Relaxed structures: F-43m AlP(110) on Pbca HfO2(010)

4 cells of AlP(110) on 3 of HfO2(010), with [001] along [001]; the film is strained by −2.2% and −4.6% in the plane and +2.5% along its normal. The learned potential PET-MAD placed the film on the substrate, for up to three pairs of terminations. DFT then relaxed up to 6 Å on each side of the interface, with the rest of the substrate held and the rest of the film rigid, and the same atoms of each slab alone.

The strained slab of F-43m AlP(110) alone (40 Al and 40 P atoms), relaxed in r2SCAN+rVV10:
80
Lattice="0 5.2138 0 -15.1111 0 0 0 0 32" pbc="T T F"
P -13.656 3.849 6.851
P -9.879 3.849 6.851
P -6.101 3.849 6.851
P -2.323 3.849 6.851
Al -11.768 4.977 7.476
Al -7.99 4.977 7.476
Al -4.212 4.977 7.476
Al -0.434 4.977 7.476
Al -13.656 2.781 8.96
Al -9.879 2.781 8.96
Al -6.101 2.781 8.96
Al -2.323 2.781 8.96
P -11.768 1.422 9.088
P -7.99 1.422 9.088
P -4.212 1.422 9.088
P -0.434 1.422 9.088
P -13.657 3.996 11.014
P -9.879 3.996 11.014
P -6.101 3.996 11.014
P -2.324 3.996 11.014
Al -11.768 0.142 11.068
Al -7.99 0.142 11.068
Al -4.212 0.142 11.068
Al -0.435 0.142 11.068
P -11.768 1.42 13.027
P -7.99 1.42 13.027
P -4.212 1.42 13.027
P -0.435 1.42 13.027
Al -13.657 2.764 13.028
Al -9.879 2.764 13.028
Al -6.101 2.764 13.028
Al -2.324 2.764 13.028
Al -11.768 0.157 15.008
Al -7.99 0.157 15.008
Al -4.213 0.157 15.008
Al -0.435 0.157 15.008
P -13.657 4.027 15.008
P -9.879 4.027 15.008
P -6.101 4.027 15.008
P -2.324 4.027 15.008
P -11.768 1.42 16.988
P -7.99 1.42 16.988
P -4.212 1.42 16.988
P -0.435 1.42 16.988
Al -13.657 2.764 16.988
Al -9.879 2.764 16.988
Al -6.101 2.764 16.988
Al -2.324 2.764 16.988
Al -11.768 0.157 18.969
Al -7.99 0.157 18.969
Al -4.213 0.157 18.969
Al -0.435 0.157 18.969
P -13.657 4.027 18.968
P -9.879 4.027 18.968
P -6.101 4.027 18.968
P -2.324 4.027 18.968
Al -13.658 2.744 20.917
Al -9.88 2.744 20.917
Al -6.103 2.744 20.917
Al -2.325 2.744 20.917
P -11.77 1.393 20.968
P -7.992 1.393 20.968
P -4.215 1.393 20.968
P -0.437 1.393 20.968
P -13.659 4.031 22.886
P -9.881 4.031 22.886
P -6.103 4.031 22.886
P -2.325 4.031 22.886
Al -11.769 0.17 23.017
Al -7.991 0.17 23.017
Al -4.213 0.17 23.017
Al -0.435 0.17 23.017
Al -13.66 2.361 24.486
Al -9.882 2.361 24.486
Al -6.104 2.361 24.486
Al -2.327 2.361 24.486
P -11.772 1.25 25.121
P -7.994 1.25 25.121
P -4.216 1.25 25.121
P -0.438 1.25 25.121
